Relaxed structures from a DFT study of one Sb atom on free-standing monolayer h-BN with a 21.8° tilt boundary of pentagons and heptagons, with N-N bonds

They can include metastable forms and reference structures, such as a clean host or a free molecule. Learned potentials proposed many of the starting structures, and made any amorphous part.

A slab (B48N48Sb, net moment 1 μB), relaxed in r2SCAN+rVV10:
97
Lattice="13.253 0 0 0 19.338 0 0 0 14" pbc="T T F"
N 9.557 0 5.214
N 2.934 0 5.253
N 5.17 0.714 5.435
N 11.796 0.715 5.389
B 3.797 1.106 5.386
B 10.42 1.107 5.351
B 3.797 18.232 5.385
B 10.42 18.231 5.351
N 5.17 18.624 5.434
N 11.796 18.623 5.389
B 1.539 0 5.511
B 8.166 0 5.502
B 12.813 1.682 5.649
N 3.304 2.394 5.62
N 9.931 2.394 5.601
N 3.304 16.944 5.619
N 9.931 16.944 5.602
B 12.813 17.656 5.649
N 0.969 1.36 5.666
N 7.598 1.359 5.669
B 6.188 1.681 5.667
B 6.188 17.657 5.667
N 0.969 17.978 5.665
N 7.598 17.978 5.669
B 1.879 2.52 5.768
B 8.506 2.519 5.763
B 1.879 16.818 5.767
B 8.506 16.819 5.763
N 5.693 3.056 5.868
N 12.318 3.055 5.856
B 4.28 3.402 5.901
B 10.906 3.401 5.89
B 4.28 15.936 5.899
B 10.906 15.937 5.891
N 5.693 16.282 5.867
N 12.318 16.283 5.856
N 1.409 3.853 6.056
N 8.037 3.851 6.058
B 6.625 4.129 6.117
B 13.25 4.128 6.112
B 6.625 15.209 6.116
B 13.25 15.209 6.111
N 1.409 15.485 6.055
N 8.037 15.486 6.057
N 3.799 4.717 6.227
N 10.425 4.715 6.225
N 3.799 14.621 6.226
N 10.425 14.623 6.225
B 2.363 4.919 6.297
B 8.989 4.918 6.297
B 2.363 14.419 6.295
B 8.989 14.42 6.297
N 6.155 5.469 6.409
N 12.781 5.468 6.407
N 6.155 13.868 6.408
N 12.781 13.869 6.406
B 4.75 5.78 6.47
B 11.376 5.779 6.469
B 4.75 13.557 6.469
B 11.376 13.559 6.468
N 1.883 6.226 6.649
N 8.511 6.226 6.65
N 1.883 13.111 6.647
N 8.511 13.112 6.649
B 0.462 6.524 6.692
B 7.089 6.524 6.694
B 0.462 12.814 6.692
B 7.089 12.814 6.693
N 4.286 7.119 6.769
N 10.912 7.118 6.768
N 4.286 12.219 6.768
N 10.912 12.22 6.767
B 9.485 7.25 6.933
B 2.858 7.25 6.933
B 2.858 12.088 6.932
B 9.485 12.088 6.933
N 6.605 7.877 6.987
N 13.231 7.877 6.985
B 5.196 8.262 6.952
B 11.822 8.262 6.951
B 5.196 11.076 6.952
B 11.822 11.076 6.95
N 6.605 11.461 6.986
N 13.231 11.461 6.984
N 4.646 9.669 7.084
N 11.273 9.669 7.083
B 0.975 8.839 7.306
B 7.602 8.839 7.307
B 3.205 9.669 7.311
B 9.832 9.669 7.31
B 0.975 10.499 7.305
B 7.602 10.499 7.307
N 2.373 8.493 7.368
N 9 8.493 7.367
N 2.373 10.845 7.367
N 9 10.845 7.367
Sb 11.354 0.03 8.786

A slab (B48N48Sb, net moment 1 μB), relaxed in r2SCAN+rVV10:
97
Lattice="13.253 0 0 0 19.338 0 0 0 14" pbc="T T F"
N 2.917 0.015 5.525
N 9.546 0.014 5.535
B 10.412 18.241 5.623
N 5.155 0.73 5.712
B 3.784 1.125 5.663
B 10.408 1.115 5.723
B 3.781 18.249 5.688
N 5.152 18.638 5.728
N 11.789 18.637 5.67
B 8.153 0.009 5.812
N 11.782 0.724 5.756
B 1.551 0.052 5.886
N 3.291 2.41 5.922
N 9.919 16.95 5.856
N 3.291 16.962 5.947
N 7.583 17.985 5.946
N 0.957 1.388 5.995
N 7.582 1.366 6.006
B 6.173 1.692 5.983
B 12.794 1.692 6.011
N 9.917 2.394 6
B 8.494 16.824 6.025
B 6.173 17.668 5.952
B 1.869 2.545 6.091
B 8.491 2.523 6.133
B 12.765 17.677 6.064
N 0.955 18.013 6.147
N 5.679 3.065 6.196
N 12.303 3.062 6.236
B 4.267 3.413 6.225
B 4.27 15.947 6.21
B 10.89 15.938 6.155
N 5.679 16.291 6.153
N 12.301 16.283 6.153
B 1.888 16.82 6.163
B 10.891 3.404 6.281
N 8.023 15.49 6.315
N 1.397 3.869 6.396
N 8.022 3.856 6.425
B 6.612 15.216 6.39
B 13.23 15.217 6.423
N 1.395 15.498 6.4
B 6.61 4.135 6.467
B 13.236 4.137 6.476
N 3.785 14.634 6.54
N 10.41 14.622 6.479
N 3.786 4.726 6.566
N 10.41 4.719 6.606
B 2.35 4.932 6.64
B 2.352 14.426 6.618
B 8.975 14.422 6.553
B 8.974 4.921 6.671
B 11.36 13.562 6.741
N 6.142 13.876 6.688
N 12.768 13.873 6.693
N 6.141 5.476 6.761
N 12.767 5.476 6.772
B 4.737 5.788 6.816
B 11.362 5.785 6.839
B 4.738 13.566 6.769
N 8.496 13.116 6.913
N 1.871 6.237 6.998
N 8.496 6.231 7.017
B 0.449 6.533 7.046
N 10.898 12.225 7.047
B 0.448 12.82 6.991
B 7.076 12.82 6.97
N 1.87 13.119 6.952
B 7.075 6.531 7.05
N 4.272 7.128 7.111
N 10.898 7.125 7.128
N 4.273 12.229 7.071
B 2.845 12.097 7.238
B 9.47 12.095 7.209
B 2.845 7.261 7.277
B 9.47 7.258 7.291
N 6.591 7.886 7.331
N 13.218 7.887 7.33
B 5.182 8.272 7.288
B 11.808 8.271 7.293
B 5.182 11.086 7.257
B 11.808 11.085 7.252
N 6.591 11.47 7.277
N 13.218 11.47 7.289
N 4.633 9.681 7.405
N 11.259 9.68 7.404
B 0.962 8.852 7.64
B 7.587 8.853 7.639
B 3.192 9.681 7.634
B 9.818 9.682 7.628
B 0.961 10.511 7.621
B 7.588 10.512 7.609
N 2.361 8.507 7.705
N 8.986 8.508 7.707
N 2.36 10.857 7.678
N 8.986 10.858 7.66
Sb 0.842 18.384 8.475

A slab (B48N48Sb, net moment 1 μB), relaxed in r2SCAN+rVV10:
97
Lattice="13.253 0 0 0 19.338 0 0 0 14" pbc="T T F"
Sb 11.794 18.262 4.755
B 10.393 18.194 6.867
N 9.543 0.004 7.022
N 11.833 18.633 7.031
N 2.926 0.001 7.122
B 3.792 1.112 7.216
N 5.165 0.718 7.276
B 3.79 18.239 7.3
N 5.161 18.629 7.331
B 1.536 0.007 7.39
N 11.783 0.685 7.385
B 10.398 1.062 7.372
N 3.298 2.403 7.44
N 9.925 16.943 7.376
B 8.166 19.329 7.366
N 0.963 1.362 7.529
B 12.827 17.636 7.492
B 6.184 17.662 7.547
N 7.592 17.973 7.506
N 7.588 1.34 7.624
B 6.183 1.674 7.56
B 12.81 1.665 7.597
B 1.875 2.526 7.616
B 8.51 16.823 7.603
N 3.297 16.961 7.582
N 0.96 17.989 7.605
N 9.925 2.325 7.746
B 4.276 3.405 7.75
B 10.886 15.953 7.735
N 12.314 16.292 7.719
B 1.876 16.832 7.723
B 8.495 2.483 7.798
N 5.688 3.052 7.751
B 4.276 15.951 7.843
N 5.687 16.293 7.781
N 12.312 3.021 7.872
N 1.403 3.849 7.936
B 10.897 3.352 7.963
N 8.029 3.826 8.046
B 6.618 4.118 8.037
B 6.624 15.225 8.028
B 13.245 15.219 8.019
N 1.401 15.5 7.997
N 8.036 15.501 7.957
B 13.245 4.11 8.059
N 3.793 4.718 8.084
N 10.42 14.647 8.126
N 10.419 4.679 8.244
B 2.357 4.919 8.163
B 2.358 14.433 8.233
B 8.984 14.436 8.197
N 3.793 14.636 8.169
B 8.982 4.891 8.285
N 6.15 5.464 8.307
N 12.775 5.45 8.349
B 4.745 5.78 8.341
N 6.152 13.884 8.326
N 12.775 13.884 8.316
B 11.369 5.758 8.431
B 4.747 13.571 8.392
B 11.368 13.577 8.371
N 1.878 6.225 8.521
N 8.507 13.126 8.549
N 8.504 6.212 8.586
B 0.456 6.518 8.587
B 7.083 6.518 8.6
N 4.28 7.12 8.634
B 0.456 12.825 8.599
B 7.086 12.826 8.594
N 1.877 13.122 8.566
N 10.907 7.107 8.69
N 4.281 12.228 8.675
N 10.907 12.233 8.66
B 9.478 7.243 8.845
B 2.853 7.252 8.795
B 5.19 8.263 8.826
B 11.815 8.258 8.842
B 5.191 11.082 8.84
B 11.815 11.084 8.836
B 2.853 12.095 8.834
B 9.479 12.098 8.819
N 6.599 7.876 8.87
N 13.225 7.874 8.864
N 6.6 11.469 8.871
N 13.225 11.469 8.876
N 4.642 9.672 8.959
N 11.268 9.672 8.961
N 2.368 8.496 9.225
N 8.993 8.498 9.24
B 0.969 8.841 9.169
B 7.595 8.843 9.177
B 3.2 9.671 9.179
B 9.826 9.673 9.18
B 0.969 10.501 9.18
B 7.597 10.502 9.175
N 2.367 10.845 9.245
N 8.995 10.848 9.234

A slab (B48N48Sb, net moment 1 μB), relaxed in r2SCAN+rVV10:
97
Lattice="13.253 0 0 0 19.338 0 0 0 14" pbc="T T F"
Sb 0.772 18.165 4.832
N 2.953 0.013 6.942
B 1.521 0.048 6.974
N 9.551 0.009 7.076
B 3.8 18.242 7.085
N 11.791 0.724 7.202
B 3.8 1.113 7.156
B 10.416 1.116 7.182
N 3.312 16.93 7.24
N 0.962 17.945 7.153
B 10.409 18.242 7.193
N 5.168 18.63 7.225
N 11.787 18.637 7.222
B 8.157 0.008 7.335
N 5.169 0.716 7.267
N 0.965 1.388 7.345
B 1.895 16.768 7.326
B 12.781 17.629 7.307
B 12.816 1.702 7.391
N 3.306 2.404 7.383
N 9.926 2.403 7.417
N 9.924 16.951 7.405
B 6.182 17.657 7.437
N 7.593 1.365 7.5
B 6.183 1.684 7.498
B 1.876 2.532 7.505
B 8.497 16.822 7.548
N 7.59 17.981 7.472
B 8.502 2.525 7.587
N 12.315 3.071 7.622
B 4.281 15.923 7.558
B 10.896 15.929 7.637
N 5.69 16.275 7.584
N 12.309 16.267 7.562
N 5.689 3.058 7.694
B 4.275 3.404 7.701
B 10.904 3.413 7.682
N 1.407 15.461 7.662
N 1.407 3.861 7.827
B 6.619 15.202 7.838
B 13.245 15.189 7.764
N 8.03 15.483 7.805
N 8.032 3.856 7.88
B 6.62 4.13 7.941
B 13.248 4.14 7.881
B 2.362 14.397 7.931
N 3.796 14.605 7.871
N 3.795 4.719 8.033
N 10.422 4.724 8.022
B 8.983 14.415 8.032
N 10.419 14.615 7.954
B 2.359 4.923 8.091
B 8.986 4.923 8.109
N 6.151 13.859 8.114
N 12.778 13.856 8.079
N 6.151 5.471 8.23
N 12.779 5.478 8.19
B 4.746 13.546 8.151
B 11.371 13.549 8.176
B 4.745 5.781 8.283
B 11.373 5.787 8.26
N 1.881 13.1 8.313
B 0.459 12.803 8.372
B 7.084 12.808 8.418
N 8.504 13.107 8.377
N 1.88 6.23 8.452
N 8.507 6.23 8.464
B 0.459 6.529 8.486
B 7.085 6.527 8.509
N 4.282 12.212 8.467
N 10.908 12.216 8.494
N 4.281 7.121 8.576
N 10.909 7.125 8.564
B 2.854 12.083 8.629
B 2.853 7.254 8.737
B 9.482 7.255 8.738
B 5.191 8.264 8.745
B 11.819 8.267 8.735
B 5.191 11.074 8.688
B 11.817 11.075 8.687
N 6.6 11.46 8.728
N 13.228 11.46 8.7
B 9.48 12.087 8.67
N 6.602 7.881 8.79
N 13.228 7.883 8.777
N 4.641 9.673 8.851
N 11.268 9.675 8.851
B 0.971 10.506 9.049
B 0.971 8.847 9.09
B 7.598 8.846 9.101
B 3.201 9.676 9.077
B 9.829 9.676 9.086
B 7.597 10.505 9.071
N 2.369 10.854 9.101
N 8.996 10.852 9.125
N 2.369 8.502 9.163
N 8.998 8.501 9.168

A slab (B48N48Sb, net moment 1 μB), relaxed in r2SCAN+rVV10:
97
Lattice="13.253 0 0 0 19.338 0 0 0 14" pbc="T T F"
Sb 12.307 18.291 4.755
B 10.408 18.233 7.039
N 11.838 18.654 6.969
N 2.938 0.016 7.095
N 9.559 0.015 7.065
B 3.801 1.125 7.216
N 5.175 0.731 7.275
B 3.799 18.25 7.253
N 5.173 18.641 7.301
B 1.543 0.018 7.352
B 8.167 0.006 7.374
N 11.795 0.709 7.381
B 10.422 1.093 7.361
N 9.943 16.954 7.356
B 12.835 17.624 7.392
N 0.975 1.376 7.518
N 3.31 2.414 7.452
N 3.307 16.967 7.514
B 6.19 17.67 7.516
N 0.97 17.997 7.535
N 7.604 17.985 7.495
N 7.599 1.355 7.608
B 6.19 1.688 7.556
B 12.823 1.684 7.583
B 1.885 2.537 7.619
B 8.514 16.828 7.563
N 9.936 2.354 7.709
B 10.913 15.95 7.714
N 5.697 16.299 7.726
N 12.319 16.301 7.744
B 1.883 16.839 7.657
B 8.507 2.504 7.775
N 5.698 3.064 7.757
B 4.285 3.416 7.761
B 4.283 15.956 7.779
N 12.324 3.042 7.858
B 10.911 3.377 7.938
N 1.415 3.862 7.942
N 8.046 15.502 7.882
N 8.04 3.842 8.035
B 6.628 4.131 8.038
B 0 15.232 8.012
B 6.631 15.226 7.961
N 1.411 15.51 7.952
B 0.004 4.127 8.056
N 3.804 4.729 8.098
B 8.995 14.435 8.129
N 3.802 14.642 8.108
N 10.43 14.645 8.07
N 10.43 4.7 8.231
B 2.368 4.931 8.174
B 2.366 14.442 8.185
B 8.994 4.909 8.276
N 6.16 5.476 8.312
N 12.786 5.467 8.349
B 4.755 13.577 8.336
B 11.381 13.58 8.338
N 6.161 13.887 8.26
N 12.785 13.893 8.304
B 4.755 5.791 8.35
B 11.381 5.775 8.427
N 1.889 6.237 8.531
B 7.095 12.83 8.537
N 1.887 13.133 8.534
N 8.516 13.129 8.488
N 8.514 6.227 8.587
B 0.468 6.532 8.593
B 7.093 6.531 8.603
N 4.291 7.132 8.64
N 4.291 12.238 8.635
N 10.918 12.239 8.628
B 0.466 12.835 8.58
N 10.918 7.122 8.692
B 2.864 7.264 8.803
B 9.489 7.257 8.848
B 5.201 8.276 8.822
B 11.826 8.272 8.844
B 5.2 11.093 8.809
B 11.827 11.094 8.821
N 6.61 11.478 8.831
B 2.863 12.107 8.804
B 9.489 12.105 8.778
N 6.609 7.888 8.87
N 13.236 7.888 8.87
N 4.652 9.685 8.945
N 13.236 11.48 8.862
N 11.278 9.684 8.957
N 2.379 8.51 9.229
N 9.003 8.512 9.245
B 0.981 8.855 9.173
B 7.605 8.857 9.174
B 3.211 9.686 9.171
B 9.836 9.686 9.173
B 0.98 10.515 9.172
B 7.606 10.516 9.152
N 2.379 10.861 9.23
N 9.004 10.862 9.21

A slab (B48N48Sb, net moment 1 μB), relaxed in r2SCAN+rVV10:
97
Lattice="13.253 0 0 0 19.338 0 0 0 14" pbc="T T F"
Sb 12.342 -0.001 4.796
N 11.781 1.318 6.217
N 11.781 18.019 6.218
N 9.63 0 6.688
B 10.44 1.214 6.747
B 10.44 18.123 6.748
N 2.9 0 6.947
B 1.469 0 7.061
B 3.775 1.105 7.105
B 12.769 1.9 7.07
B 12.769 17.437 7.071
B 3.775 18.233 7.103
B 8.244 0 7.177
N 5.156 0.714 7.168
N 0.905 1.405 7.191
N 0.905 17.933 7.191
N 5.156 18.623 7.167
N 7.623 1.331 7.43
B 6.197 1.654 7.437
N 3.287 2.393 7.358
N 3.287 16.943 7.355
B 6.197 17.683 7.436
N 7.623 18.006 7.43
N 9.943 2.337 7.482
B 1.852 2.527 7.475
B 1.852 16.81 7.473
N 9.943 17.001 7.485
B 8.522 2.475 7.649
N 5.694 3.027 7.684
B 4.275 3.381 7.7
B 4.275 15.955 7.697
N 5.695 16.31 7.682
B 8.522 16.863 7.65
N 12.309 3.09 7.769
B 10.891 3.373 7.828
B 10.891 15.965 7.83
N 12.309 16.248 7.771
N 1.402 3.844 7.883
N 1.402 15.493 7.883
N 8.04 3.798 8.003
B 6.626 4.089 7.998
B 6.626 15.249 7.997
N 8.04 15.539 8.004
B 13.249 4.127 8.056
N 3.797 4.694 8.059
B 2.361 4.901 8.15
B 2.361 14.437 8.149
N 3.797 14.643 8.056
B 13.249 15.211 8.057
N 10.414 4.668 8.235
N 10.414 14.67 8.238
B 8.98 4.872 8.273
N 6.155 5.436 8.283
B 4.75 5.757 8.316
B 4.75 13.58 8.315
N 6.155 13.901 8.282
B 8.98 14.466 8.274
N 12.779 5.447 8.411
N 12.779 13.891 8.412
B 11.369 5.742 8.468
N 1.884 6.205 8.538
N 1.884 13.133 8.538
B 11.369 13.596 8.471
N 8.502 6.192 8.587
B 0.463 6.51 8.631
B 7.083 6.497 8.578
N 4.286 7.103 8.603
N 4.286 12.235 8.602
B 0.463 12.828 8.632
B 7.083 12.84 8.579
N 8.502 13.146 8.589
N 10.907 7.093 8.727
N 10.907 12.245 8.728
B 2.86 7.238 8.781
B 9.475 7.229 8.847
N 6.599 7.862 8.823
B 5.193 8.252 8.776
B 5.193 11.085 8.775
N 6.599 11.476 8.823
B 2.86 12.1 8.781
B 9.475 12.109 8.848
N 13.23 7.868 8.898
B 11.817 8.249 8.876
N 4.649 9.669 8.895
B 11.817 11.089 8.877
N 13.23 11.47 8.899
N 11.269 9.669 8.982
B 7.59 8.838 9.12
B 3.21 9.669 9.124
B 7.59 10.5 9.12
N 2.38 8.492 9.192
N 8.986 8.495 9.203
B 0.981 8.839 9.165
B 9.821 9.669 9.164
B 0.981 10.499 9.166
N 2.38 10.846 9.193
N 8.986 10.843 9.204

A slab (B48N48Sb, net moment 1 μB), relaxed in r2SCAN+rVV10:
97
Lattice="13.253 0 0 0 19.338 0 0 0 14" pbc="T T F"
N 2.937 0.005 5.249
N 9.56 0.005 5.214
B 10.423 1.113 5.345
B 10.423 18.236 5.349
N 5.173 0.719 5.43
N 11.799 0.72 5.382
B 3.8 1.112 5.38
B 3.8 18.237 5.382
N 5.173 18.629 5.431
N 11.799 18.628 5.383
B 1.542 0.005 5.505
B 8.169 0.005 5.5
B 12.816 1.687 5.643
N 3.307 2.4 5.613
N 9.934 2.4 5.592
N 3.307 16.949 5.617
N 9.934 16.95 5.6
B 12.816 17.662 5.646
N 0.972 1.366 5.658
N 7.601 1.365 5.664
B 6.19 1.687 5.661
B 6.19 17.662 5.664
N 0.972 17.983 5.662
N 7.601 17.984 5.666
B 1.882 2.526 5.76
B 8.509 2.525 5.756
N 12.321 3.061 5.848
B 1.881 16.824 5.765
B 8.509 16.824 5.761
N 5.695 3.062 5.861
B 4.283 3.408 5.893
B 10.908 3.407 5.882
B 4.283 15.941 5.898
B 10.909 15.942 5.889
N 5.695 16.287 5.865
N 12.321 16.288 5.854
N 1.412 3.858 6.048
N 8.039 3.857 6.05
B 0 4.134 6.104
B 6.627 4.135 6.109
B 0 15.215 6.109
B 6.627 15.215 6.114
N 1.412 15.491 6.053
N 8.039 15.492 6.055
N 3.801 4.723 6.22
N 10.428 4.721 6.217
N 3.801 14.627 6.224
N 10.428 14.629 6.223
B 2.365 4.925 6.289
B 8.992 4.923 6.289
B 2.365 14.425 6.294
B 8.992 14.426 6.294
N 6.158 5.475 6.402
N 12.784 5.474 6.399
N 6.158 13.874 6.406
N 12.784 13.875 6.404
B 4.753 5.786 6.463
B 11.379 5.785 6.462
B 4.753 13.563 6.467
B 11.379 13.564 6.466
N 1.886 6.232 6.641
N 8.513 6.231 6.643
N 1.886 13.117 6.645
N 8.513 13.118 6.647
B 0.465 6.529 6.686
B 7.092 6.53 6.687
B 0.465 12.819 6.689
B 7.092 12.819 6.691
N 4.288 7.125 6.762
N 10.915 7.124 6.761
N 4.288 12.224 6.765
N 10.915 12.225 6.764
B 2.861 7.256 6.927
B 9.487 7.255 6.927
B 5.198 8.268 6.947
B 11.824 8.267 6.945
B 5.198 11.081 6.948
B 11.824 11.082 6.947
B 2.861 12.093 6.93
B 9.487 12.094 6.93
N 6.608 7.882 6.981
N 13.234 7.882 6.979
N 6.608 11.466 6.983
N 13.234 11.467 6.981
N 4.649 9.674 7.08
N 11.276 9.674 7.078
B 0.977 8.844 7.301
B 7.604 8.844 7.302
B 3.208 9.674 7.307
B 9.835 9.674 7.306
B 0.977 10.504 7.302
B 7.604 10.504 7.303
N 2.376 8.498 7.362
N 9.003 8.498 7.362
N 2.376 10.85 7.364
N 9.003 10.85 7.364
Sb 11.438 0.157 8.786

A slab (B48N48Sb, net moment 1 μB), relaxed in r2SCAN+rVV10:
97
Lattice="13.253 0 0 0 19.338 0 0 0 14" pbc="T T F"
N 2.388 8.493 4.823
N 8.994 8.495 4.812
B 0.989 8.84 4.847
B 9.83 9.67 4.841
B 0.989 10.499 4.834
N 2.389 10.846 4.803
N 8.994 10.844 4.792
B 7.598 8.839 4.892
B 3.219 9.67 4.881
B 7.598 10.501 4.879
N 11.277 9.671 5.022
N 13.238 7.87 5.119
B 11.825 8.252 5.138
N 4.658 9.671 5.111
B 11.825 11.091 5.119
N 13.239 11.472 5.093
B 9.483 12.112 5.141
B 2.868 7.24 5.24
B 9.483 7.231 5.174
N 6.607 7.865 5.195
B 5.201 8.255 5.239
B 5.202 11.088 5.22
N 6.608 11.479 5.169
B 2.869 12.103 5.207
N 10.916 7.096 5.293
N 10.916 12.248 5.261
N 8.511 6.196 5.437
B 0.471 6.513 5.391
B 7.091 6.501 5.445
N 4.294 7.106 5.418
N 4.294 12.238 5.386
B 0.471 12.831 5.355
B 7.091 12.844 5.407
N 1.893 13.136 5.446
N 8.511 13.15 5.396
N 1.892 6.209 5.486
B 11.377 13.6 5.515
N 12.787 5.45 5.612
B 11.377 5.745 5.554
N 12.787 13.895 5.572
N 6.164 5.441 5.742
B 4.758 5.761 5.708
B 4.758 13.585 5.669
N 6.164 13.906 5.701
B 8.988 14.47 5.71
N 10.422 14.674 5.747
N 10.422 4.672 5.788
B 8.988 4.876 5.751
B 2.37 14.441 5.835
B 2.369 4.904 5.875
N 3.806 14.647 5.926
B 0.005 15.214 5.928
N 8.048 3.803 6.02
B 0.005 4.131 5.968
B 6.634 4.093 6.027
N 3.806 4.699 5.967
B 6.635 15.253 5.987
N 8.048 15.544 5.981
N 1.411 3.848 6.141
N 1.411 15.497 6.102
B 10.899 3.377 6.194
B 10.899 15.968 6.155
N 12.318 16.251 6.215
N 5.703 3.031 6.339
N 12.317 3.093 6.253
B 4.283 3.386 6.325
B 4.284 15.96 6.286
N 5.703 16.314 6.302
B 8.53 16.866 6.338
B 8.53 2.478 6.369
N 9.951 2.34 6.536
B 1.861 2.53 6.546
B 1.861 16.813 6.514
N 9.952 17.004 6.503
N 7.631 1.333 6.582
B 6.205 1.657 6.578
N 3.295 16.947 6.629
B 6.206 17.686 6.556
N 7.632 18.009 6.564
N 3.295 2.397 6.665
B 8.253 0 6.827
N 5.165 0.715 6.842
N 0.913 1.405 6.823
N 0.913 17.934 6.803
N 5.165 18.625 6.83
B 1.478 0 6.943
B 3.783 1.106 6.909
B 12.777 1.901 6.947
B 12.778 17.438 6.92
B 3.783 18.234 6.891
N 2.909 -0.001 7.056
B 10.449 18.122 7.247
B 10.448 1.213 7.265
N 9.639 19.336 7.315
N 11.789 1.314 7.797
N 11.79 18.015 7.776
Sb 12.35 19.323 9.208
